Relaxed structures: In(101) on SiO2(100) (rutile structure)

The metal film is strained to fit the substrate, and the learned potential PET-MAD placed it. DFT then relaxed the substrate's upper half and the film's two nearest planes, with the rest of the film rigid.

The strained film alone (32 In atoms), relaxed in r2SCAN+rVV10:
32
Lattice="-8.3508 2.6679 0 -4.1754 -8.0037 0 0 0 30.2102" pbc="T T F"
In -3.714 -6.657 16.674
In -9.411 -5.938 16.723
In -6.361 -4.589 16.742
In -3.27 -3.355 16.689
In -8.899 -2.623 16.696
In -5.759 -1.205 16.725
In -2.646 0.055 16.719
In -8.439 0.692 16.707
In -5.583 -6.457 19.347
In -5.097 -3.084 19.338
In -10.835 -2.463 19.332
In -1.964 -1.809 19.343
In -7.676 -1.105 19.34
In -7.169 2.22 19.339
In -8.218 -4.42 19.369
In -4.535 0.252 19.378
In -7.525 -6.319 21.864
In -4.394 -4.985 21.864
In -10.135 -4.318 21.864
In -7.003 -2.984 21.864
In -3.872 -1.65 21.864
In -9.613 -0.983 21.864
In -0.74 -0.316 21.864
In -6.482 0.351 21.864
In -3.816 -6.915 24.563
In -9.557 -6.248 24.563
In -6.426 -4.914 24.563
In -3.294 -3.58 24.563
In -9.036 -2.913 24.563
In -5.904 -1.579 24.563
In -2.772 -0.245 24.563
In -8.514 0.422 24.563

The substrate's slab alone (56 O and 28 Si atoms), relaxed in r2SCAN+rVV10:
84
Lattice="-8.3508 2.6679 0 -4.1754 -8.0037 0 0 0 30.2102" pbc="T T F"
O -7.774 -6.671 5.5
O -3.599 -6.671 5.5
O -7.774 -4.003 5.5
O -3.599 -4.003 5.5
O -7.774 -1.335 5.5
O -3.599 -1.336 5.5
O -7.774 1.332 5.5
Si -12.426 -5.337 6.406
Si -8.251 -5.337 6.406
Si -4.075 -5.337 6.406
Si -8.251 -2.669 6.406
Si -4.075 -2.669 6.406
Si -8.251 -0.002 6.406
Si -4.075 -0.001 6.406
O -5.099 -6.67 7.15
O -9.274 -4.002 7.15
O -5.099 -4.002 7.15
O -9.274 -1.335 7.15
O -5.099 -1.335 7.15
O -0.924 -1.335 7.15
O -5.099 1.333 7.15
O -11.29 -5.336 7.694
O -7.115 -5.336 7.694
O -2.939 -5.336 7.694
O -7.115 -2.669 7.694
O -2.939 -2.669 7.694
O -7.115 -0.001 7.694
O -2.939 -0.001 7.694
Si -6.255 -6.67 8.477
Si -10.431 -4.002 8.477
Si -6.255 -4.002 8.477
Si -10.431 -1.334 8.477
Si -6.255 -1.334 8.477
Si -2.08 -1.334 8.477
Si -6.255 1.334 8.477
O -9.628 -5.336 9.29
O -5.452 -5.336 9.29
O -9.628 -2.668 9.29
O -5.452 -2.668 9.29
O -9.628 0 9.29
O -5.452 0 9.29
O -1.277 0 9.29
O -7.536 -6.67 9.773
O -11.712 -4.002 9.773
O -7.536 -4.002 9.773
O -3.361 -4.002 9.773
O -7.536 -1.334 9.773
O -3.361 -1.334 9.773
O -7.536 1.334 9.773
Si -12.521 -5.336 10.579
Si -8.345 -5.336 10.579
Si -4.17 -5.336 10.579
Si -8.345 -2.668 10.579
Si -4.17 -2.668 10.579
Si -8.345 0 10.579
Si -4.17 0 10.579
O -5.034 -6.67 11.357
O -9.209 -4.002 11.357
O -5.034 -4.002 11.357
O -9.209 -1.334 11.357
O -5.034 -1.334 11.357
O -0.858 -1.334 11.357
O -5.034 1.334 11.357
O -11.368 -5.336 11.91
O -7.193 -5.336 11.91
O -3.018 -5.336 11.91
O -7.193 -2.668 11.91
O -3.018 -2.668 11.91
O -7.193 0 11.91
O -3.018 0 11.91
Si -6.166 -6.67 12.65
Si -10.342 -4.002 12.65
Si -6.166 -4.002 12.65
Si -10.342 -1.334 12.65
Si -6.166 -1.334 12.65
Si -1.991 -1.334 12.65
Si -6.166 1.334 12.65
O -9.861 -5.336 13.554
O -5.686 -5.336 13.554
O -9.861 -2.668 13.554
O -5.686 -2.668 13.554
O -1.511 -2.668 13.554
O -5.686 0 13.554
O -1.511 0 13.554

The strained film alone (32 In atoms), relaxed in r2SCAN+rVV10:
32
Lattice="-8.3508 2.6679 0 -4.1754 -8.0037 0 0 0 30.2102" pbc="T T F"
In -3.578 -6.668 15.944
In -9.319 -6.001 15.944
In -6.188 -4.667 15.944
In -3.056 -3.333 15.944
In -8.797 -2.666 15.944
In -5.666 -1.332 15.944
In -2.534 0.001 15.944
In -8.275 0.668 15.944
In -5.548 -6.568 18.579
In -8.157 -4.567 18.579
In -5.026 -3.233 18.579
In -10.767 -2.566 18.579
In -1.894 -1.899 18.579
In -7.635 -1.232 18.579
In -4.504 0.102 18.579
In -7.113 2.103 18.579
In -7.551 -6.479 21.091
In -4.42 -5.145 21.091
In -10.161 -4.479 21.091
In -7.029 -3.145 21.091
In -3.898 -1.811 21.091
In -9.639 -1.144 21.091
In -0.766 -0.477 21.091
In -6.507 0.19 21.091
In -3.842 -7.075 23.79
In -6.452 -5.074 23.79
In -3.32 -3.74 23.79
In -9.061 -3.073 23.79
In -5.93 -1.739 23.79
In -2.798 -0.406 23.79
In -8.539 0.262 23.79
In -5.408 1.596 23.79
